Relaxed surfaces of MgZnO2 (P2/m)

Miller indices refer to the conventional cell with roughly a = 5.4 Å, b = 3.1 Å, c = 5.0 Å, beta = 99.2°. A slab's termination, or an adsorbate's site, needn't be the most stable one. Unless it was free, the lattice is the bulk crystal's, which may come from another functional.

A (201) slab (10 Mg, 20 O and 10 Zn atoms), relaxed in r2SCAN with the first 8 atoms held:
40
Lattice="3.0131 0 0 0 12.0926 0 0 0 23.8441" pbc="T T F"
O 1.507 7.929 11.746
Zn 0 9.225 11.714
O 0 1.803 11.801
Mg 1.507 0.395 11.922
Mg 0 6.442 11.922
O 0 11.08 12.043
Zn 0 3.658 12.13
O 1.507 4.954 12.098
O 1.507 10.784 7.105
Zn 0 0.002 7.173
O 0 4.602 7.316
Mg 1.507 3.204 7.397
Zn 0 6.471 7.443
O 1.507 7.82 7.438
O 0 1.82 7.48
Mg 0 9.338 7.486
Zn 0 4.609 9.398
O 1.507 3.285 9.502
O 0 9.271 9.513
Mg 0 1.828 9.639
Mg 1.507 7.818 9.632
O 0 6.466 9.75
O 1.507 0.317 9.823
Zn 0 11.129 9.891
O 1.507 0.474 14.021
Zn 0 1.754 13.953
O 0 6.417 14.094
Mg 1.507 5.066 14.212
Mg 0 11.055 14.205
O 0 3.612 14.331
O 1.507 9.598 14.342
Zn 0 8.274 14.446
Mg 0 3.545 16.358
O 1.507 5.063 16.407
Zn 0 6.412 16.401
Mg 1.507 9.679 16.447
O 0 11.063 16.364
O 0 8.281 16.528
Zn 0 0.789 16.672
O 1.507 2.099 16.739
